Relaxed structures from a DFT study of these cases:
- HfCl4 adsorbed on a full inhibitor layer of pivalic acid (bound by tBuCOOH → C5H9O2* + ½ H2; 3.4 per nm²) on bare Cu(111)
- the reaction [C5H9O2]* + HfCl4 → Cl* + [C5H9O2]HfCl3* at a full inhibitor layer of pivalic acid (bound by tBuCOOH → C5H9O2* + ½ H2; 3.4 per nm²) on bare Cu(111)
- the reaction HfCl4 → HfCl3* + Cl* at a full inhibitor layer of pivalic acid (bound by tBuCOOH → C5H9O2* + ½ H2; 3.4 per nm²) on bare Cu(111)
- HfCl4 adsorbed on a full inhibitor layer of pivalic acid (bound by tBuCOOH → C5H9O2* + ½ H2; 3.4 per nm²), less one molecule per cell, on bare Cu(111)
- the reaction HfCl4 → HfCl3* + Cl* at a full inhibitor layer of pivalic acid (bound by tBuCOOH → C5H9O2* + ½ H2; 3.4 per nm²), less one molecule per cell, on bare Cu(111)

They can include metastable forms and reference structures, such as a clean host or a free molecule. Learned potentials proposed many of the starting structures, and made any amorphous part.

A slab (C25Cl4Cu108H45HfO10), relaxed in r2SCAN+rVV10 with the first 54 atoms held:
193
Lattice="13.0813 0 0 -6.5407 11.3288 0 0 0 30" pbc="T T F"
Cu 2.907 0 6
Cu 7.267 0 6
Cu 11.628 0 6
Cu 0.727 1.259 6
Cu 5.087 1.259 6
Cu 9.448 1.259 6
Cu -1.454 2.518 6
Cu 2.907 2.518 6
Cu 7.267 2.518 6
Cu 0.727 3.776 6
Cu 5.087 3.776 6
Cu 9.448 3.776 6
Cu -1.454 5.035 6
Cu 2.907 5.035 6
Cu 7.267 5.035 6
Cu -3.634 6.294 6
Cu 0.727 6.294 6
Cu 5.087 6.294 6
Cu -1.454 7.553 6
Cu 2.907 7.553 6
Cu 7.267 7.553 6
Cu -3.634 8.811 6
Cu 0.727 8.811 6
Cu 5.087 8.811 6
Cu -5.814 10.07 6
Cu -1.453 10.07 6
Cu 2.907 10.07 6
Cu 1.454 0 8.056
Cu 5.814 0 8.056
Cu 10.174 0 8.056
Cu -0.727 1.259 8.056
Cu 3.634 1.259 8.056
Cu 7.994 1.259 8.056
Cu 1.454 2.518 8.056
Cu 5.814 2.518 8.056
Cu 10.174 2.518 8.056
Cu -0.727 3.776 8.056
Cu 3.634 3.776 8.056
Cu 7.994 3.776 8.056
Cu -2.907 5.035 8.056
Cu 1.454 5.035 8.056
Cu 5.814 5.035 8.056
Cu -0.727 6.294 8.056
Cu 3.634 6.294 8.056
Cu 7.994 6.294 8.056
Cu -2.907 7.553 8.056
Cu 1.454 7.553 8.056
Cu 5.814 7.553 8.056
Cu -5.087 8.811 8.056
Cu -0.727 8.811 8.056
Cu 3.634 8.811 8.056
Cu -2.907 10.07 8.056
Cu 1.454 10.07 8.056
Cu 5.814 10.07 8.056
Cu 2.16 1.266 10.127
Cu 6.545 1.265 10.107
Cu 10.912 1.274 10.117
Cu -0.015 2.5 10.148
Cu 4.353 2.507 10.089
Cu 8.697 2.502 10.103
Cu 2.166 3.762 10.119
Cu 10.897 3.751 10.087
Cu 0.002 5.011 10.079
Cu 4.357 5.007 10.087
Cu 8.697 5.022 10.102
Cu -2.187 6.287 10.061
Cu 2.191 6.272 10.131
Cu 6.545 6.252 10.104
Cu 4.336 7.537 10.088
Cu 8.711 7.54 10.073
Cu -0.001 7.558 10.107
Cu -2.184 8.819 10.101
Cu 2.151 8.783 10.147
Cu 6.541 8.815 10.099
Cu -0.018 10.04 10.132
Cu -4.382 10.056 10.096
Cu 4.351 10.062 10.07
Cu -2.175 11.297 10.095
Cu 2.171 11.311 10.07
Cu 6.547 11.308 10.113
Cu 6.54 3.762 10.164
Cu -1.503 5.064 12.041
Cu 5.087 1.207 12.076
Cu 9.432 1.217 12.098
Cu 0.714 3.775 12.133
Cu 5.111 3.757 12.134
Cu 9.425 3.77 12.07
Cu 2.905 5.063 12.148
Cu 0.705 6.291 12.086
Cu 5.102 6.305 12.071
Cu 9.442 6.297 12.096
Cu -1.476 7.52 12.093
Cu 7.264 7.525 12.091
Cu -3.649 8.761 12.092
Cu 5.074 8.794 12.065
Cu 2.903 10.069 12.093
Cu -3.633 11.3 12.068
Cu 0.739 11.299 12.081
Cu 5.052 11.308 12.086
Cu 0.69 1.223 12.169
Cu 2.908 2.456 12.163
Cu 7.271 2.462 12.238
Cu 11.553 2.519 12.246
Cu 2.921 7.542 12.228
Cu -1.494 10.036 12.227
Cu 7.265 10.004 12.213
Cu 7.283 5.042 12.27
Cu 0.719 8.783 12.269
Cl 3.719 3.845 13.99
H 4.734 9.365 14.044
O 0.388 0.984 14.101
O -1.612 3.287 14.131
O 0.491 4.055 14.052
O 7.255 2.597 14.207
O 0.6 9.013 14.249
O -1.46 9.898 14.208
O -5.48 10.18 14.179
O 7.375 4.836 14.253
C -0.644 3.96 14.597
O 2.985 7.183 14.558
H -1.546 6.546 14.666
H 5.917 7.217 14.696
C -5.655 11.316 14.702
C 7.347 3.704 14.814
C -0.394 9.564 14.802
H -2.831 5.371 14.995
H 3.302 9.856 14.953
C 4.354 9.586 15.051
H 3.19 1.061 15.205
C -1.95 5.858 15.418
H 4.915 10.45 15.412
H 0.707 6.286 15.492
H 1.981 2.277 15.62
C 3.542 7.308 15.623
C 5.911 7.7 15.679
H 6.71 8.441 15.679
H 5.937 0.658 15.79
C -0.887 4.829 15.838
C 2.443 1.347 15.951
C 4.559 8.382 15.961
C 1.378 0.252 16.123
H -3.835 9.872 16.092
C 0.411 5.532 16.225
H 1.726 10.654 16.224
H 5.376 2.747 16.319
C 7.376 3.643 16.348
H 1.22 4.803 16.282
H -2.262 6.449 16.28
C -0.309 9.891 16.299
H -0.263 1.617 16.437
H 9.129 2.367 16.351
H 6.116 6.942 16.434
H -2.036 11.175 16.399
H 7.619 1.486 16.494
H 5.385 4.498 16.532
H 7.677 5.794 16.509
C -0.961 11.254 16.516
O 3.359 6.399 16.605
H 1.6 8.924 16.572
H 10.899 3.317 16.723
H -2.104 8.741 16.734
C 8.132 2.391 16.795
C 5.906 3.571 16.796
H 9.119 4.838 16.807
C 1.144 9.898 16.755
C -4.563 10.334 16.759
H 2.956 1.52 16.899
C 0.232 0.806 16.967
C -1.387 3.998 17.02
C 8.042 4.873 16.955
H -0.593 7.866 17.033
H -5.328 9.591 16.986
C -1.08 8.836 17.096
H 12.567 0.042 17.191
H 0.283 6.013 17.201
C 4.496 8.822 17.423
H 5.796 0.29 17.524
H -0.574 3.417 17.455
H 5.293 9.542 17.61
H 3.546 9.295 17.673
H -4.068 10.599 17.696
H -1.77 4.663 17.797
H 1.193 10.112 17.825
H 0.618 1.185 17.917
H 8.236 2.392 17.883
H 5.865 3.436 17.88
H 7.852 4.897 18.031
H 4.69 8.001 18.116
H -1.112 9.134 18.148
Hf 3.15 5.836 18.434
Cl 2.383 3.665 18.672
Cl 1.694 7.265 19.52
Cl 5.149 5.857 19.608

A slab (C25Cl4Cu108H45HfO10), relaxed in r2SCAN+rVV10 with the first 54 atoms held:
193
Lattice="13.0813 0 0 -6.5407 11.3288 0 0 0 30" pbc="T T F"
Cu 2.907 0 6
Cu 7.267 0 6
Cu 11.628 0 6
Cu 0.727 1.259 6
Cu 5.087 1.259 6
Cu 9.448 1.259 6
Cu -1.454 2.518 6
Cu 2.907 2.518 6
Cu 7.267 2.518 6
Cu 0.727 3.776 6
Cu 5.087 3.776 6
Cu 9.448 3.776 6
Cu -1.454 5.035 6
Cu 2.907 5.035 6
Cu 7.267 5.035 6
Cu -3.634 6.294 6
Cu 0.727 6.294 6
Cu 5.087 6.294 6
Cu -1.454 7.553 6
Cu 2.907 7.553 6
Cu 7.267 7.553 6
Cu -3.634 8.811 6
Cu 0.727 8.811 6
Cu 5.087 8.811 6
Cu -5.814 10.07 6
Cu -1.453 10.07 6
Cu 2.907 10.07 6
Cu 1.454 0 8.056
Cu 5.814 0 8.056
Cu 10.174 0 8.056
Cu -0.727 1.259 8.056
Cu 3.634 1.259 8.056
Cu 7.994 1.259 8.056
Cu 1.454 2.518 8.056
Cu 5.814 2.518 8.056
Cu 10.174 2.518 8.056
Cu -0.727 3.776 8.056
Cu 3.634 3.776 8.056
Cu 7.994 3.776 8.056
Cu -2.907 5.035 8.056
Cu 1.454 5.035 8.056
Cu 5.814 5.035 8.056
Cu -0.727 6.294 8.056
Cu 3.634 6.294 8.056
Cu 7.994 6.294 8.056
Cu -2.907 7.553 8.056
Cu 1.454 7.553 8.056
Cu 5.814 7.553 8.056
Cu -5.087 8.811 8.056
Cu -0.727 8.811 8.056
Cu 3.634 8.811 8.056
Cu -2.907 10.07 8.056
Cu 1.454 10.07 8.056
Cu 5.814 10.07 8.056
Cu 2.19 1.252 10.116
Cu 6.546 1.266 10.102
Cu 10.912 1.274 10.116
Cu -0.019 2.522 10.117
Cu 4.356 2.506 10.089
Cu 8.699 2.502 10.11
Cu 2.162 3.759 10.122
Cu 10.897 3.754 10.097
Cu -0.002 5.017 10.083
Cu 4.356 5.007 10.09
Cu 8.697 5.018 10.109
Cu 6.55 6.248 10.116
Cu -2.18 6.312 10.094
Cu 2.183 6.261 10.113
Cu 4.355 7.531 10.073
Cu 8.707 7.539 10.076
Cu -0.017 7.555 10.121
Cu -2.198 8.804 10.095
Cu 2.157 8.79 10.107
Cu 6.547 8.814 10.114
Cu -0.015 10.041 10.109
Cu -4.383 10.077 10.131
Cu 4.356 10.054 10.069
Cu -2.208 11.3 10.124
Cu 2.175 11.316 10.071
Cu 6.539 11.299 10.096
Cu 6.542 3.761 10.171
Cu -1.499 5.072 12.049
Cu 0.682 1.245 12.052
Cu 5.105 1.206 12.075
Cu 9.439 1.212 12.104
Cu 2.886 2.463 12.139
Cu 5.109 3.752 12.135
Cu 9.447 3.763 12.084
Cu 0.714 6.282 12.089
Cu 5.098 6.297 12.084
Cu 9.429 6.286 12.102
Cu 2.928 7.52 12.124
Cu 7.252 7.527 12.114
Cu -3.701 8.765 12.08
Cu 5.062 8.779 12.083
Cu -1.482 10.052 12.135
Cu 2.92 10.069 12.081
Cu 0.737 11.288 12.083
Cu 5.06 11.306 12.091
Cu 7.285 2.458 12.24
Cu 0.697 3.762 12.154
Cu 2.904 5.062 12.16
Cu -1.482 7.549 12.193
Cu 0.789 8.773 12.195
Cu -3.655 11.295 12.212
Cu 11.587 2.483 12.264
Cu 7.28 5.03 12.305
Cu 7.214 10.027 12.256
O -1.56 8.798 13.926
Cl 3.67 3.713 13.957
O 0.387 4.195 14.049
O 2.556 0.221 14.147
H 4.179 8.802 14.073
O 7.231 2.543 14.21
O -1.487 2.98 14.22
O 0.656 8.871 14.191
O -5.912 10.414 14.219
O 7.245 4.781 14.294
C -0.508 9.016 14.631
C -0.669 3.843 14.652
H -1.851 6.251 14.741
C -5.045 11.179 14.731
C 7.234 3.641 14.839
O 2.863 6.729 14.909
C 3.934 9.267 15.039
H 2.873 9.516 15.009
H 10.068 4.954 15.068
H 5.85 7.197 15.09
H 4.532 10.171 15.125
H 6.111 0.261 15.197
H -2.121 11.077 15.27
H 1.453 2.464 15.494
C -2.187 5.529 15.492
H 12.29 1.04 15.691
H 0.444 6.198 15.686
C -1.165 11.038 15.793
C -1.033 4.61 15.925
C 3.388 7.047 15.94
C 5.713 7.78 16.007
H 6.384 8.638 15.951
C -0.708 9.588 16.028
C 1.245 0.395 16.142
C 4.261 8.273 16.146
H 2.928 1.772 16.152
H 5.171 2.671 16.245
H -2.686 8.697 16.209
C 1.844 1.793 16.261
H -2.562 6.09 16.349
H 1.349 10.208 16.335
C 12.829 0.43 16.42
C 7.166 3.553 16.374
H 5.168 4.426 16.438
C 0.152 5.438 16.413
H 5.887 10.751 16.386
H 7.333 1.387 16.519
H 8.88 2.223 16.487
H 1.023 4.8 16.574
H 7.506 5.693 16.557
H 10.835 2.966 16.67
C 5.674 3.505 16.738
H 5.274 0.216 16.757
C -1.769 8.797 16.789
C 0.599 9.576 16.809
C 7.856 2.276 16.858
H 5.995 7.16 16.859
H 0.994 8.56 16.882
C -1.493 3.664 17.031
H 8.896 4.701 16.989
C 7.811 4.766 17.038
O 3.283 6.255 17.046
H -1.398 7.801 17.03
H -3.544 10.799 17.032
H -4.98 9.766 17.069
H 1.602 2.205 17.241
C -4.623 10.795 17.158
H -0.431 0.837 17.417
H -0.651 3.092 17.423
H -0.109 5.926 17.358
C 4.044 8.897 17.528
H 4.59 9.837 17.599
H 2.994 9.109 17.723
H -1.998 9.303 17.73
H 5.576 3.379 17.82
H 0.424 9.949 17.822
H -1.917 4.244 17.855
H 7.884 2.271 17.951
H 7.524 4.799 18.092
H -4.85 11.148 18.168
H 4.442 8.263 18.328
Hf 3.175 5.879 18.914
Cl 2.503 3.697 19.284
Cl 5.256 6.106 19.915
Cl 1.621 7.284 19.898

A slab (C25Cu108H45O10), relaxed in r2SCAN+rVV10 with the first 54 atoms held:
188
Lattice="13.0813 0 0 -6.5407 11.3288 0 0 0 25" pbc="T T F"
Cu 2.907 0 6
Cu 7.267 0 6
Cu 11.628 0 6
Cu 0.727 1.259 6
Cu 5.087 1.259 6
Cu 9.448 1.259 6
Cu -1.454 2.518 6
Cu 2.907 2.518 6
Cu 7.267 2.518 6
Cu 0.727 3.776 6
Cu 5.087 3.776 6
Cu 9.448 3.776 6
Cu -1.454 5.035 6
Cu 2.907 5.035 6
Cu 7.267 5.035 6
Cu -3.634 6.294 6
Cu 0.727 6.294 6
Cu 5.087 6.294 6
Cu -1.454 7.553 6
Cu 2.907 7.553 6
Cu 7.267 7.553 6
Cu -3.634 8.811 6
Cu 0.727 8.811 6
Cu 5.087 8.811 6
Cu -5.814 10.07 6
Cu -1.453 10.07 6
Cu 2.907 10.07 6
Cu 1.454 0 8.056
Cu 5.814 0 8.056
Cu 10.174 0 8.056
Cu -0.727 1.259 8.056
Cu 3.634 1.259 8.056
Cu 7.994 1.259 8.056
Cu 1.454 2.518 8.056
Cu 5.814 2.518 8.056
Cu 10.174 2.518 8.056
Cu -0.727 3.776 8.056
Cu 3.634 3.776 8.056
Cu 7.994 3.776 8.056
Cu -2.907 5.035 8.056
Cu 1.454 5.035 8.056
Cu 5.814 5.035 8.056
Cu -0.727 6.294 8.056
Cu 3.634 6.294 8.056
Cu 7.994 6.294 8.056
Cu -2.907 7.553 8.056
Cu 1.454 7.553 8.056
Cu 5.814 7.553 8.056
Cu -5.087 8.811 8.056
Cu -0.727 8.811 8.056
Cu 3.634 8.811 8.056
Cu -2.907 10.07 8.056
Cu 1.454 10.07 8.056
Cu 5.814 10.07 8.056
Cu 2.173 1.242 10.09
Cu 6.54 1.259 10.099
Cu 10.911 1.268 10.119
Cu -0.016 2.517 10.123
Cu 4.356 2.501 10.075
Cu 8.703 2.498 10.103
Cu 10.9 3.749 10.093
Cu 2.166 3.777 10.133
Cu 6.559 3.76 10.142
Cu -0.001 5.014 10.078
Cu 4.356 5.019 10.096
Cu 8.698 5.017 10.108
Cu 6.536 6.241 10.141
Cu -2.18 6.308 10.095
Cu 2.183 6.276 10.106
Cu 4.356 7.524 10.083
Cu 8.712 7.537 10.072
Cu -0.019 7.558 10.119
Cu -2.196 8.803 10.091
Cu 2.16 8.784 10.128
Cu 6.548 8.804 10.101
Cu -0.018 10.043 10.105
Cu -4.378 10.075 10.13
Cu 4.352 10.057 10.069
Cu -2.214 11.306 10.126
Cu 2.17 11.314 10.073
Cu 6.539 11.299 10.106
Cu -1.495 5.058 12.045
Cu 0.707 1.248 12.069
Cu 5.079 1.227 12.102
Cu 9.445 1.21 12.102
Cu 2.926 2.498 12.097
Cu 5.084 3.715 12.085
Cu 9.454 3.753 12.078
Cu 0.694 6.283 12.065
Cu 5.151 6.269 12.138
Cu 9.428 6.272 12.102
Cu 7.272 7.508 12.1
Cu 2.892 7.589 12.139
Cu -3.693 8.768 12.08
Cu 5.071 8.804 12.061
Cu -1.501 10.068 12.124
Cu 2.919 10.08 12.102
Cu 0.721 11.287 12.082
Cu 5.067 11.305 12.111
Cu 7.275 2.449 12.2
Cu 0.736 3.753 12.167
Cu 2.912 4.974 12.171
Cu -1.496 7.545 12.19
Cu 0.744 8.792 12.206
Cu 7.228 10.008 12.22
Cu -3.66 11.324 12.22
Cu 11.607 2.485 12.259
Cu 7.29 4.984 12.332
O 3.637 6.293 13.557
O -1.664 8.704 13.936
O 0.377 4.268 14.028
O 2.302 0.41 14.094
O 7.384 2.415 14.152
O -1.457 2.995 14.206
O 0.545 8.841 14.2
O -5.846 10.187 14.194
O 7.335 4.647 14.33
H 3.839 8.854 14.407
H 5.894 7.666 14.48
C -0.664 3.881 14.638
C -0.624 8.961 14.64
C -5.175 11.13 14.697
C 7.353 3.485 14.829
H -1.953 6.249 14.773
C 3.655 6.029 14.876
H 5.876 0.216 15.143
H 10.034 4.892 15.096
O 3.301 4.952 15.296
H 2.42 8.389 15.347
H -2.328 10.956 15.251
C 3.502 8.485 15.384
H 12.121 0.991 15.502
C -2.241 5.498 15.516
C 5.694 7.296 15.493
H 6.211 6.344 15.602
H 1.294 2.379 15.723
H 0.37 6.269 15.678
C 4.187 7.167 15.746
C -1.366 10.975 15.762
C -1.04 4.625 15.918
H 5.258 2.445 16.009
C -0.843 9.552 16.028
H 5.596 10.633 16.031
C 1.002 0.25 16.115
H 3.757 9.247 16.125
C 12.554 0.292 16.22
H 6.119 8.022 16.19
H -2.799 8.615 16.226
H 7.433 1.14 16.327
C 7.238 3.305 16.348
H 1.223 10.18 16.291
C 1.627 1.609 16.422
H 2.714 1.567 16.355
H 5.226 4.16 16.391
C 0.12 5.491 16.404
H -2.629 6.025 16.388
H 8.967 1.987 16.477
C 5.726 3.22 16.618
H 1.02 4.894 16.561
H 5.06 0.171 16.714
H 10.853 2.962 16.656
C 7.917 2.003 16.775
H 7.5 5.435 16.76
C -1.884 8.748 16.804
H -5.343 9.53 16.839
C 0.459 9.611 16.818
C -1.458 3.644 17.012
H 0.851 8.61 17.006
H 8.923 4.449 17.095
C 7.835 4.47 17.134
H -1.491 7.767 17.066
C -4.997 10.532 17.097
H -3.908 10.533 17.104
H 12.265 0.61 17.225
C 3.923 6.834 17.215
H 1.358 1.915 17.436
H -0.607 3.054 17.351
H -0.151 5.967 17.35
H 2.853 6.718 17.399
H 4.414 5.907 17.51
H 5.56 2.983 17.672
H -2.125 9.271 17.732
H 4.299 7.645 17.843
H 0.272 10.09 17.782
H 7.867 1.907 17.863
H -1.848 4.2 17.868
H -5.344 10.771 18.105
H 7.536 4.382 18.181

A slab (C20Cl4Cu108H36HfO8), relaxed in r2SCAN+rVV10 with the first 54 atoms held:
177
Lattice="13.0813 0 0 -6.5407 11.3288 0 0 0 25" pbc="T T F"
Cu 2.907 0 6
Cu 7.267 0 6
Cu 11.628 0 6
Cu 0.727 1.259 6
Cu 5.087 1.259 6
Cu 9.448 1.259 6
Cu -1.454 2.518 6
Cu 2.907 2.518 6
Cu 7.267 2.518 6
Cu 0.727 3.776 6
Cu 5.087 3.776 6
Cu 9.448 3.776 6
Cu -1.454 5.035 6
Cu 2.907 5.035 6
Cu 7.267 5.035 6
Cu -3.634 6.294 6
Cu 0.727 6.294 6
Cu 5.087 6.294 6
Cu -1.454 7.553 6
Cu 2.907 7.553 6
Cu 7.267 7.553 6
Cu -3.634 8.811 6
Cu 0.727 8.811 6
Cu 5.087 8.811 6
Cu -5.814 10.07 6
Cu -1.453 10.07 6
Cu 2.907 10.07 6
Cu 1.454 0 8.056
Cu 5.814 0 8.056
Cu 10.174 0 8.056
Cu -0.727 1.259 8.056
Cu 3.634 1.259 8.056
Cu 7.994 1.259 8.056
Cu 1.454 2.518 8.056
Cu 5.814 2.518 8.056
Cu 10.174 2.518 8.056
Cu -0.727 3.776 8.056
Cu 3.634 3.776 8.056
Cu 7.994 3.776 8.056
Cu -2.907 5.035 8.056
Cu 1.454 5.035 8.056
Cu 5.814 5.035 8.056
Cu -0.727 6.294 8.056
Cu 3.634 6.294 8.056
Cu 7.994 6.294 8.056
Cu -2.907 7.553 8.056
Cu 1.454 7.553 8.056
Cu 5.814 7.553 8.056
Cu -5.087 8.811 8.056
Cu -0.727 8.811 8.056
Cu 3.634 8.811 8.056
Cu -2.907 10.07 8.056
Cu 1.454 10.07 8.056
Cu 5.814 10.07 8.056
Cu 2.162 1.226 10.125
Cu 6.547 1.219 10.115
Cu 10.911 1.255 10.129
Cu 4.36 2.511 10.104
Cu 8.709 2.502 10.074
Cu 2.147 3.748 10.108
Cu 10.905 3.737 10.099
Cu 6.51 3.758 10.103
Cu -0.004 4.995 10.094
Cu 4.364 5.005 10.104
Cu 8.72 5.016 10.067
Cu -2.188 6.276 10.067
Cu 2.175 6.274 10.101
Cu 6.543 6.29 10.086
Cu 4.322 7.534 10.085
Cu 8.691 7.54 10.101
Cu -0.001 7.554 10.104
Cu -2.183 8.797 10.075
Cu 6.529 8.795 10.086
Cu -4.358 10.065 10.101
Cu 0.01 10.058 10.121
Cu 4.345 10.058 10.075
Cu -2.206 11.317 10.107
Cu 2.167 11.3 10.115
Cu 6.528 11.319 10.111
Cu -0.004 2.489 10.184
Cu 2.162 8.781 10.168
Cu 5.089 1.244 12.089
Cu 9.421 1.275 12.081
Cu 2.92 2.495 12.087
Cu 7.27 2.522 12.1
Cu 9.404 3.778 12.099
Cu 2.915 4.997 12.085
Cu 7.28 5.031 12.074
Cu -1.499 5.05 12.065
Cu 0.694 6.267 12.074
Cu 5.102 6.296 12.081
Cu 9.43 6.264 12.107
Cu -1.495 7.515 12.099
Cu -3.618 8.762 12.088
Cu 5.056 8.761 12.079
Cu -1.473 10.029 12.078
Cu 7.267 10.024 12.065
Cu 2.89 10.06 12.128
Cu 5.059 11.308 12.119
Cu 7.257 0.009 12.236
Cu 0.726 1.202 12.205
Cu 11.58 2.521 12.247
Cu 0.748 3.769 12.217
Cu 5.083 3.771 12.24
Cu 2.899 7.48 12.222
Cu 7.253 7.53 12.22
Cu 0.683 8.772 12.221
Cu -3.598 11.285 12.218
O 0.752 0.82 14.126
O -1.535 3.052 14.163
O 0.491 4.013 14.155
O 0.391 8.96 14.166
O -3.747 11.225 14.182
O 0.817 11.159 14.199
O 5.346 3.701 14.284
Cl 4.43 10.115 14.256
Cl 7.512 8.353 14.501
Cl 2.777 7.016 14.618
C 1.756 0.357 14.742
C -0.624 3.752 14.697
Hf 5.129 7.681 14.741
C 0.581 10.053 14.772
H 8.399 3.309 14.876
H -2.457 5.609 14.904
O 5.647 5.795 14.934
C 5.877 4.519 15.041
H -0.872 6.413 14.995
H 7.087 2.159 15.139
C -1.589 5.797 15.546
C 7.681 2.937 15.615
H 8.288 5.647 15.826
C -0.951 4.47 16.01
H 2.387 2.54 16.064
H 3.724 1.388 16.179
C 6.814 4.078 16.15
H 1.054 5.284 16.227
H -1.484 10.901 16.238
C 1.761 0.457 16.266
H -0.006 1.699 16.338
H 10.216 3.498 16.265
C 0.519 10.065 16.302
H 8.778 0.074 16.393
H 6.332 0.779 16.416
H 8.245 2.487 16.434
H -1.928 6.361 16.418
H -3.386 10.114 16.409
H 0.802 7.92 16.521
H -0.887 8.432 16.512
C 2.727 1.622 16.552
C 7.688 5.232 16.638
H 2.643 9.694 16.614
H 6.204 11.314 16.562
C -0.523 11.11 16.71
C 0.37 0.785 16.791
C -1.968 3.699 16.844
C 0.306 4.764 16.824
C 0.116 8.701 16.847
C 1.901 10.462 16.833
H -5.04 9.722 16.89
C -4.271 10.496 16.914
H 5.271 2.77 16.974
Cl 5.097 8.214 17.042
H 7.094 6.036 17.074
H -1.568 2.749 17.196
H 0.749 3.843 17.206
C 5.912 3.589 17.298
H 8.371 4.858 17.403
H 2.783 1.801 17.629
H -2.241 4.296 17.718
H 5.284 4.4 17.673
H 0.044 5.393 17.679
H -0.661 11.09 17.794
H 0.406 0.913 17.876
H 0.118 8.733 17.939
H 1.851 10.579 17.919
H -4.021 10.688 17.961
H 6.542 3.236 18.117

A slab (C20Cl4Cu108H36HfO8), relaxed in r2SCAN+rVV10 with the first 54 atoms held:
177
Lattice="13.0813 0 0 -6.5407 11.3288 0 0 0 25" pbc="T T F"
Cu 2.907 0 6
Cu 7.267 0 6
Cu 11.628 0 6
Cu 0.727 1.259 6
Cu 5.087 1.259 6
Cu 9.448 1.259 6
Cu -1.454 2.518 6
Cu 2.907 2.518 6
Cu 7.267 2.518 6
Cu 0.727 3.776 6
Cu 5.087 3.776 6
Cu 9.448 3.776 6
Cu -1.454 5.035 6
Cu 2.907 5.035 6
Cu 7.267 5.035 6
Cu -3.634 6.294 6
Cu 0.727 6.294 6
Cu 5.087 6.294 6
Cu -1.454 7.553 6
Cu 2.907 7.553 6
Cu 7.267 7.553 6
Cu -3.634 8.811 6
Cu 0.727 8.811 6
Cu 5.087 8.811 6
Cu -5.814 10.07 6
Cu -1.453 10.07 6
Cu 2.907 10.07 6
Cu 1.454 0 8.056
Cu 5.814 0 8.056
Cu 10.174 0 8.056
Cu -0.727 1.259 8.056
Cu 3.634 1.259 8.056
Cu 7.994 1.259 8.056
Cu 1.454 2.518 8.056
Cu 5.814 2.518 8.056
Cu 10.174 2.518 8.056
Cu -0.727 3.776 8.056
Cu 3.634 3.776 8.056
Cu 7.994 3.776 8.056
Cu -2.907 5.035 8.056
Cu 1.454 5.035 8.056
Cu 5.814 5.035 8.056
Cu -0.727 6.294 8.056
Cu 3.634 6.294 8.056
Cu 7.994 6.294 8.056
Cu -2.907 7.553 8.056
Cu 1.454 7.553 8.056
Cu 5.814 7.553 8.056
Cu -5.087 8.811 8.056
Cu -0.727 8.811 8.056
Cu 3.634 8.811 8.056
Cu -2.907 10.07 8.056
Cu 1.454 10.07 8.056
Cu 5.814 10.07 8.056
Cu 2.17 1.229 10.117
Cu 6.553 1.222 10.119
Cu 10.897 1.267 10.103
Cu 4.362 2.515 10.105
Cu 8.708 2.512 10.073
Cu 2.151 3.768 10.126
Cu 6.508 3.768 10.113
Cu 10.906 3.755 10.117
Cu -0.01 5.013 10.08
Cu 4.357 5.005 10.116
Cu 8.715 5.024 10.076
Cu -2.183 6.273 10.087
Cu 2.181 6.269 10.088
Cu 6.555 6.296 10.083
Cu 4.342 7.542 10.079
Cu 8.696 7.544 10.107
Cu -0.004 7.562 10.096
Cu -2.189 8.806 10.07
Cu 2.167 8.783 10.141
Cu 6.542 8.812 10.139
Cu 4.348 10.048 10.073
Cu -4.368 10.07 10.118
Cu 0.012 10.061 10.122
Cu -2.203 11.322 10.103
Cu 2.165 11.301 10.114
Cu 6.528 11.316 10.087
Cu -0.013 2.496 10.152
Cu 0.702 6.293 12.045
Cu 0.706 1.247 12.149
Cu 5.099 1.246 12.088
Cu 9.403 1.269 12.083
Cu 2.892 2.502 12.092
Cu 7.272 2.522 12.105
Cu 9.406 3.78 12.103
Cu 2.904 5 12.148
Cu 7.277 5.034 12.101
Cu -1.481 5.067 12.113
Cu 5.127 6.294 12.058
Cu 9.435 6.269 12.116
Cu -1.499 7.545 12.091
Cu 2.913 7.482 12.145
Cu -3.628 8.775 12.094
Cu 5.066 8.766 12.133
Cu -1.463 10.033 12.078
Cu 2.893 10.054 12.119
Cu 7.255 10.072 12.139
Cu 5.025 11.315 12.052
Cu 11.562 2.472 12.226
Cu 0.718 3.761 12.188
Cu 5.083 3.76 12.246
Cu 0.699 8.766 12.198
Cu -3.565 11.301 12.212
Cu 7.265 7.547 12.257
Cu 0.714 11.325 12.256
O 0.605 0.022 13.846
O -0.223 4.511 13.873
O -1.564 2.762 14.229
O 0.72 8.815 14.158
O 0.923 11.045 14.207
O -3.738 11.227 14.215
O 5.146 3.489 14.285
Cl 4.231 9.693 14.282
Cl 2.859 6.357 14.402
C 1.629 0.044 14.627
C -1.023 3.826 14.613
Hf 5.145 7.36 14.73
Cl 7.483 8.068 14.724
C 0.834 9.913 14.771
O 5.772 5.499 14.971
H -2.005 6.302 15.009
C 5.673 4.218 15.132
H 9.776 5.104 15.132
H 7.033 1.905 15.243
H 8.163 3.263 15.309
H 0.84 2.416 15.53
C -2.433 5.522 15.644
H 2.578 2.199 15.789
H 12.307 0.515 15.905
C 7.416 2.703 15.88
H 0.289 5.813 15.934
C -1.387 4.433 15.964
C 1.39 0.385 16.09
C 1.587 1.912 16.146
H -1.367 10.042 16.235
H 5.992 0.277 16.311
H 8.682 0.283 16.343
C 0.798 9.896 16.3
H 10.244 2.881 16.425
C 6.3 3.63 16.381
C 13.055 0.027 16.53
H 4.768 2.091 16.462
H -0.099 7.94 16.502
H 1.667 7.914 16.52
H 6.35 10.278 16.487
C -0.166 5.09 16.607
H -2.771 5.983 16.576
H 3.434 0.005 16.705
H 7.915 2.256 16.742
C -0.523 10.581 16.673
H 7.648 5.292 16.774
C 0.788 8.474 16.841
H 2.911 10.081 16.777
C 11.09 3.383 16.891
H 0.59 4.351 16.874
H -4.183 9.943 16.895
C 1.996 10.668 16.865
Cl 4.723 7.785 17.02
C -4.115 11.03 16.978
C 5.221 2.832 17.12
H 1.475 2.25 17.179
H -1.254 2.623 17.153
C 6.889 4.703 17.292
H 4.435 3.493 17.493
H -0.471 5.607 17.52
H -0.17 0.345 17.566
H 6.123 5.386 17.661
H 10.751 3.863 17.812
H -0.646 10.585 17.759
H 0.779 8.502 17.934
H 1.829 10.871 17.926
H 5.668 2.314 17.971
H -4.294 11.306 18.019
H 7.36 4.218 18.149
